Relaxed structures from a DFT study of Ga on In's site in InGaZnO4 (P2/m)

They can include metastable forms and reference structures, such as a clean host or a free molecule. Learned potentials proposed many of the starting structures, and made any amorphous part.

A periodic cell (Ga25In23O96Zn24), relaxed in HSE06:
168
Lattice="-9.4983 3.2922 -8.6329 -2.0037 -9.8765 8.6329 -7.7547 6.5843 8.6329" pbc="T T T"
O -11.451 4.943 -5.447
O -8.6 3.302 -5.325
In -10.501 0 -4.317
In -7.625 1.65 -4.316
In -10.502 3.297 -4.316
O -6.642 -0.005 -3.319
O -12.409 3.298 -3.319
O -9.545 -1.653 -3.196
O -9.552 1.649 -3.201
Ga -9.554 -1.639 -1.252
Zn -12.44 0.003 -1.327
Zn -6.692 0.002 -1.329
Zn -12.441 3.294 -1.327
Zn -6.695 3.293 -1.331
Ga -9.555 4.94 -1.257
Zn -12.442 6.585 -1.327
Ga -9.551 1.65 -1.247
Ga -3.805 1.64 -1.243
Ga -15.308 8.226 -1.244
O -10.465 0 -1.07
O -10.464 3.302 -1.076
O -10.46 -3.286 -1.035
O -4.709 -0.012 -1.049
O -7.703 1.647 -0.953
O -7.712 -1.643 -0.924
O -13.466 1.649 -0.929
O -13.467 4.938 -0.934
O -9.543 -4.934 0.932
O -9.551 -1.622 0.943
O -3.792 -1.649 0.924
O -3.796 1.642 0.926
O -9.55 1.651 0.869
O -15.292 4.935 0.929
O -9.553 4.924 0.942
O -15.294 8.226 0.924
O -12.545 -3.293 1.041
O -6.795 -3.28 1.049
O -1.045 -0.006 1.035
O -12.528 3.291 1.048
O -12.54 6.584 1.039
O -12.529 0.003 1.052
O -6.8 0.014 1.056
O -6.802 3.284 1.058
Ga -7.7 -4.933 1.243
Ga -13.449 -1.642 1.244
Ga -7.708 -1.634 1.246
Ga -13.446 1.647 1.244
Ga -13.448 4.935 1.243
Zn -10.562 -6.585 1.32
Zn -10.561 -3.281 1.316
Zn -4.813 -3.295 1.329
Ga -1.95 -1.654 1.252
Zn -4.816 -0.003 1.323
Ga -7.725 1.648 1.263
Zn -16.317 6.581 1.327
Zn -10.554 0.027 1.356
Zn -10.553 3.273 1.358
O -7.7 -4.929 3.19
O -13.437 -1.628 3.191
O -7.712 -1.626 3.201
O -1.959 -1.639 3.196
O -13.442 1.646 3.195
O -7.822 1.647 3.204
O -13.43 4.919 3.19
O -7.712 4.921 3.203
O -13.45 8.228 3.189
O -10.599 -3.253 3.307
O -4.863 -3.287 3.319
O -4.879 0.009 3.312
O -10.539 0.139 3.345
O -10.537 3.156 3.345
O -16.348 3.286 3.319
O -4.873 3.289 3.314
O -16.348 6.581 3.316
O -10.597 6.551 3.315
In -6.754 -6.584 4.316
In -9.629 -4.916 4.304
In -3.879 -4.942 4.316
In -12.502 -3.281 4.305
In -6.76 -3.282 4.321
In -15.381 -1.646 4.316
In -9.63 -1.591 4.314
In -3.892 -1.638 4.318
In -12.471 0.025 4.319
In -6.791 0.027 4.312
In -15.374 1.643 4.322
Ga -9.629 1.646 4.316
In -3.885 1.649 4.311
In -12.468 3.265 4.32
In -6.788 3.267 4.313
In -15.367 4.93 4.315
In -9.629 4.883 4.319
In -12.499 6.574 4.311
O -8.655 -6.57 5.312
O -2.904 -6.595 5.325
O -14.403 -3.289 5.314
O -8.662 -3.259 5.317
O -2.911 -3.289 5.317
O -14.386 0.003 5.318
O -8.722 0.136 5.287
O -8.72 3.153 5.288
O -14.38 3.283 5.321
O -5.808 -8.24 5.442
O -11.552 -4.923 5.428
O -5.809 -4.936 5.444
O -11.547 -1.629 5.429
O -5.83 -1.627 5.443
O -17.307 1.641 5.447
O -11.437 1.645 5.428
O -5.817 1.646 5.437
O -11.547 4.918 5.432
Zn -2.945 -6.584 7.313
Zn -8.7 -3.289 7.308
Zn -14.443 0.003 7.309
Zn -8.706 0.019 7.275
Zn -14.443 3.295 7.31
Zn -8.705 3.265 7.276
Zn -8.698 6.573 7.317
Ga -5.807 -4.939 7.39
Ga -11.549 -1.639 7.384
Ga -5.811 -1.643 7.389
Ga -17.307 1.648 7.392
Ga -11.534 1.644 7.37
Ga -5.813 1.645 7.388
Ga -11.551 4.926 7.386
O -6.718 -6.586 7.591
O -12.46 -3.287 7.581
O -6.719 -3.292 7.594
O -18.216 0 7.592
O -12.457 0.008 7.575
O -6.731 0.001 7.585
O -12.459 3.278 7.577
O -6.73 3.289 7.58
O -3.965 -8.235 7.7
O -9.719 -4.937 7.708
O -3.965 -4.934 7.709
O -15.467 -1.645 7.696
O -9.706 -1.632 7.69
O -15.463 1.649 7.707
O -9.708 4.914 7.69
O -9.709 1.641 7.763
O -5.796 -4.94 9.57
O -11.544 -1.648 9.558
O -5.792 -1.646 9.567
O -11.556 1.644 9.585
O -8.803 -3.298 9.684
O -14.545 0.001 9.674
O -8.795 -0.01 9.709
O -8.794 3.292 9.703
Ga -3.956 -8.233 9.874
Ga -9.714 -4.945 9.881
Ga -15.456 -1.646 9.876
Ga -9.705 -1.648 9.89
Ga -9.708 1.642 9.88
Zn -6.82 -6.587 9.957
Zn -12.563 -3.295 9.958
Zn -6.818 -3.293 9.96
Zn -12.564 -0.001 9.964
Zn -6.818 -0.002 9.96
O -9.711 -1.662 11.838
O -9.707 1.642 11.834
O -6.86 -3.296 11.952
O -12.608 -0.015 11.954
In -8.757 -0.005 12.949
In -8.761 -3.304 12.96
In -11.634 -1.668 12.962
O -10.664 -3.332 13.959
O -7.826 -4.957 14.074

A periodic cell (Ga25In23O96Zn24), relaxed in DD-r2SCAN (24.7% exact exchange):
168
Lattice="-9.4467 3.2725 -8.5453 -1.9887 -9.8174 8.5453 -7.7065 6.545 8.5453" pbc="T T T"
O -11.386 4.914 -5.393
O -8.552 3.283 -5.274
In -10.442 0 -4.272
In -7.582 1.64 -4.272
In -10.443 3.277 -4.271
O -6.604 -0.005 -3.281
O -12.339 3.279 -3.281
O -9.491 -1.643 -3.16
O -9.498 1.64 -3.166
Zn -12.367 0.003 -1.305
Zn -6.651 0.002 -1.307
Zn -12.367 3.274 -1.305
Zn -6.654 3.273 -1.309
Zn -12.368 6.545 -1.305
Ga -9.501 -1.629 -1.233
Ga -9.498 1.64 -1.229
Ga -3.785 1.631 -1.224
Ga -9.501 4.91 -1.237
Ga -15.222 8.177 -1.225
O -10.404 -0.001 -1.056
O -10.404 3.282 -1.061
O -10.399 -3.267 -1.021
O -4.682 -0.012 -1.034
O -7.669 -1.634 -0.915
O -13.389 1.639 -0.92
O -7.66 1.638 -0.943
O -13.39 4.908 -0.925
O -9.486 -4.904 0.925
O -9.494 -1.612 0.934
O -3.768 -1.639 0.916
O -9.493 1.641 0.86
O -3.772 1.633 0.918
O -15.201 4.906 0.921
O -9.496 4.894 0.933
O -15.203 8.177 0.916
O -12.471 -3.273 1.028
O -6.755 -3.26 1.035
O -12.455 0.003 1.038
O -6.761 0.014 1.041
O -1.038 -0.006 1.021
O -12.454 3.271 1.034
O -6.762 3.264 1.044
O -12.467 6.545 1.025
Ga -7.652 -4.903 1.225
Ga -13.369 -1.632 1.226
Ga -7.661 -1.624 1.228
Ga -1.936 -1.644 1.233
Ga -13.366 1.637 1.226
Ga -7.679 1.639 1.243
Ga -13.367 4.906 1.225
Zn -10.502 -6.546 1.299
Zn -10.501 -3.262 1.295
Zn -4.786 -3.275 1.307
Zn -10.493 0.027 1.334
Zn -4.789 -0.003 1.302
Zn -10.493 3.253 1.336
Zn -16.224 6.542 1.306
O -7.653 -4.9 3.156
O -13.357 -1.618 3.157
O -7.666 -1.616 3.166
O -1.946 -1.629 3.161
O -13.361 1.636 3.16
O -7.778 1.638 3.169
O -13.349 4.889 3.155
O -7.666 4.891 3.168
O -13.37 8.179 3.154
O -4.833 -3.268 3.282
O -10.535 -3.232 3.27
O -4.85 0.009 3.275
O -10.475 0.141 3.308
O -10.473 3.134 3.308
O -16.251 3.266 3.281
O -4.843 3.27 3.278
O -16.252 6.541 3.279
O -10.534 6.511 3.279
In -6.713 -6.545 4.273
In -9.571 -4.886 4.261
In -3.855 -4.913 4.273
In -12.427 -3.261 4.263
In -6.719 -3.262 4.278
In -15.289 -1.636 4.273
In -9.572 -1.58 4.271
In -3.868 -1.628 4.275
In -12.395 0.026 4.276
In -6.751 0.028 4.269
In -15.283 1.633 4.278
Ga -9.572 1.636 4.273
In -3.861 1.639 4.268
In -12.392 3.244 4.277
In -6.748 3.247 4.27
In -15.276 4.901 4.272
In -9.571 4.852 4.276
In -12.425 6.535 4.268
O -8.67 0.139 5.238
O -8.669 3.131 5.238
O -2.885 -6.555 5.275
O -8.602 -6.53 5.262
O -14.317 -3.269 5.264
O -2.892 -3.269 5.267
O -8.61 -3.239 5.267
O -14.3 0.003 5.268
O -14.294 3.263 5.271
O -5.773 -8.19 5.39
O -11.483 -4.893 5.377
O -5.773 -4.906 5.392
O -11.478 -1.618 5.378
O -5.795 -1.617 5.391
O -17.205 1.631 5.394
O -11.366 1.635 5.377
O -5.782 1.636 5.386
O -11.478 4.889 5.38
Zn -2.923 -6.544 7.247
Zn -8.645 -3.27 7.242
Zn -14.354 0.003 7.243
Zn -8.65 0.019 7.21
Zn -8.65 3.245 7.212
Zn -14.354 3.276 7.244
Ga -5.772 -4.909 7.321
Ga -11.48 -1.629 7.316
Ga -5.777 -1.633 7.321
Ga -17.205 1.639 7.323
Ga -11.464 1.634 7.302
Ga -5.778 1.635 7.32
Ga -11.482 4.897 7.318
Zn -8.643 6.534 7.251
O -6.675 -6.546 7.518
O -12.384 -3.267 7.509
O -6.676 -3.273 7.521
O -18.107 0.001 7.518
O -12.381 0.009 7.502
O -6.689 0.001 7.512
O -12.383 3.258 7.505
O -6.688 3.269 7.508
O -3.94 -8.186 7.621
O -9.66 -4.907 7.63
O -3.94 -4.904 7.63
O -15.375 -1.635 7.617
O -9.647 -1.622 7.613
O -15.372 1.64 7.628
O -9.65 4.885 7.612
O -9.651 1.631 7.686
O -5.757 -4.91 9.474
O -11.472 -1.638 9.462
O -5.753 -1.636 9.471
O -11.484 1.635 9.489
O -8.748 -3.278 9.582
O -14.457 0.001 9.573
O -8.74 -0.01 9.607
O -8.739 3.273 9.602
Ga -3.927 -8.184 9.768
Zn -6.778 -6.548 9.848
Ga -9.652 -4.916 9.775
Zn -12.488 -3.275 9.849
Ga -15.36 -1.636 9.77
Ga -9.642 -1.638 9.783
Ga -9.646 1.633 9.775
Zn -6.776 -3.273 9.851
Zn -12.489 -0.001 9.855
Zn -6.776 -0.001 9.851
O -9.65 -1.652 11.715
O -9.645 1.633 11.712
O -6.815 -3.276 11.827
O -12.53 -0.015 11.829
In -8.705 -3.284 12.828
In -11.561 -1.659 12.831
In -8.701 -0.005 12.817
O -10.597 -3.313 13.821
O -7.775 -4.927 13.934

A periodic cell (Ga25In23O96Zn24), relaxed in r2SCAN:
168
Lattice="-9.5138 3.2959 -8.5977 -2.0024 -9.8877 8.5977 -7.7605 6.5918 8.5977" pbc="T T T"
O -11.467 4.949 -5.43
O -8.613 3.307 -5.314
In -10.516 0 -4.299
In -7.635 1.652 -4.299
In -10.516 3.301 -4.298
O -6.651 -0.004 -3.294
O -12.426 3.302 -3.294
O -9.557 -1.655 -3.177
O -9.564 1.651 -3.183
Zn -12.454 0.003 -1.31
Zn -6.699 0.003 -1.312
Zn -12.455 3.297 -1.31
Zn -6.702 3.296 -1.314
Zn -12.456 6.592 -1.309
Ga -9.569 -1.64 -1.236
Ga -3.813 1.642 -1.227
Ga -9.566 1.652 -1.234
Ga -9.57 4.945 -1.24
Ga -15.33 8.236 -1.229
O -10.483 0 -1.057
O -10.483 3.305 -1.063
O -10.478 -3.29 -1.021
O -4.721 -0.013 -1.035
O -7.72 -1.644 -0.918
O -7.711 1.65 -0.944
O -13.481 1.651 -0.923
O -13.482 4.943 -0.928
O -9.556 -4.94 0.928
O -3.797 -1.652 0.919
O -9.564 -1.623 0.936
O -3.801 1.644 0.921
O -9.564 1.653 0.865
O -15.311 4.941 0.924
O -9.567 4.929 0.935
O -15.314 8.235 0.919
O -12.554 -3.297 1.028
O -6.797 -3.283 1.036
O -12.537 0.003 1.039
O -6.803 0.014 1.043
O -1.04 -0.006 1.022
O -12.536 3.295 1.035
O -6.804 3.287 1.045
O -12.549 6.592 1.025
Ga -7.705 -4.938 1.228
Ga -1.949 -1.656 1.237
Ga -13.462 -1.644 1.23
Ga -7.714 -1.636 1.232
Ga -13.459 1.649 1.229
Ga -7.732 1.65 1.246
Ga -13.46 4.941 1.228
Zn -10.576 -6.593 1.304
Zn -10.574 -3.285 1.3
Zn -4.819 -3.299 1.312
Zn -10.567 0.027 1.34
Zn -4.822 -0.004 1.307
Zn -10.567 3.277 1.342
Zn -16.338 6.589 1.311
O -7.707 -4.935 3.172
O -13.452 -1.629 3.173
O -7.72 -1.629 3.182
O -1.96 -1.641 3.177
O -13.457 1.648 3.176
O -7.835 1.649 3.186
O -13.444 4.924 3.171
O -7.72 4.927 3.184
O -13.464 8.237 3.17
O -10.609 -3.256 3.283
O -4.867 -3.292 3.295
O -4.883 0.009 3.289
O -10.548 0.143 3.322
O -10.546 3.155 3.323
O -16.366 3.29 3.295
O -4.877 3.293 3.291
O -16.366 6.588 3.292
O -10.607 6.558 3.292
In -6.76 -6.592 4.299
In -9.639 -4.921 4.287
In -3.883 -4.948 4.3
In -12.515 -3.284 4.289
In -6.766 -3.286 4.304
In -15.397 -1.648 4.299
In -9.64 -1.591 4.297
In -3.895 -1.64 4.3
In -12.483 0.026 4.302
In -6.798 0.028 4.295
In -15.391 1.645 4.304
Ga -9.639 1.648 4.299
In -3.888 1.651 4.294
In -12.48 3.268 4.303
In -6.796 3.27 4.296
In -15.383 4.936 4.298
In -9.639 4.887 4.302
In -12.512 6.581 4.294
O -8.663 -6.577 5.301
O -2.905 -6.603 5.314
O -14.418 -3.293 5.304
O -8.671 -3.262 5.307
O -2.912 -3.292 5.306
O -14.401 0.003 5.307
O -8.732 0.14 5.276
O -8.731 3.153 5.276
O -14.395 3.287 5.31
O -5.813 -8.249 5.427
O -11.563 -4.929 5.413
O -5.814 -4.942 5.429
O -11.558 -1.631 5.415
O -5.834 -1.628 5.427
O -17.325 1.643 5.43
O -11.443 1.647 5.412
O -5.821 1.648 5.422
O -11.558 4.925 5.416
Zn -2.944 -6.591 7.295
Zn -8.706 -3.293 7.29
Zn -14.456 0.003 7.291
Zn -8.712 0.019 7.257
Zn -14.456 3.3 7.291
Zn -8.711 3.269 7.258
Zn -8.704 6.581 7.298
Ga -5.814 -4.944 7.371
Ga -11.562 -1.641 7.365
Ga -5.818 -1.645 7.37
Ga -11.546 1.646 7.352
Ga -5.82 1.647 7.369
Ga -17.328 1.651 7.372
Ga -11.564 4.932 7.367
O -6.728 -6.593 7.57
O -12.476 -3.29 7.56
O -6.729 -3.296 7.573
O -18.24 0.001 7.57
O -12.474 0.009 7.553
O -6.742 0.001 7.564
O -12.476 3.282 7.555
O -6.741 3.293 7.559
O -3.964 -8.244 7.671
O -9.725 -4.942 7.679
O -3.964 -4.939 7.679
O -15.481 -1.646 7.667
O -9.712 -1.633 7.663
O -9.715 1.643 7.733
O -15.477 1.652 7.677
O -9.715 4.919 7.662
O -5.8 -4.945 9.529
O -11.555 -1.649 9.517
O -5.796 -1.648 9.526
O -11.567 1.646 9.542
O -8.804 -3.302 9.636
O -14.552 0.002 9.626
O -8.796 -0.01 9.661
O -8.795 3.296 9.656
Ga -3.953 -8.242 9.824
Ga -9.719 -4.951 9.831
Ga -15.467 -1.648 9.825
Ga -9.708 -1.649 9.838
Ga -9.712 1.644 9.832
Zn -6.825 -6.595 9.905
Zn -12.575 -3.298 9.906
Zn -6.823 -3.296 9.908
Zn -12.576 -0.001 9.912
Zn -6.823 -0.001 9.908
O -9.718 -1.663 11.783
O -9.714 1.644 11.781
O -6.862 -3.299 11.892
O -12.617 -0.015 11.895
In -8.766 -3.308 12.907
In -11.642 -1.671 12.909
In -8.762 -0.005 12.896
O -10.671 -3.336 13.913
O -7.829 -4.963 14.023
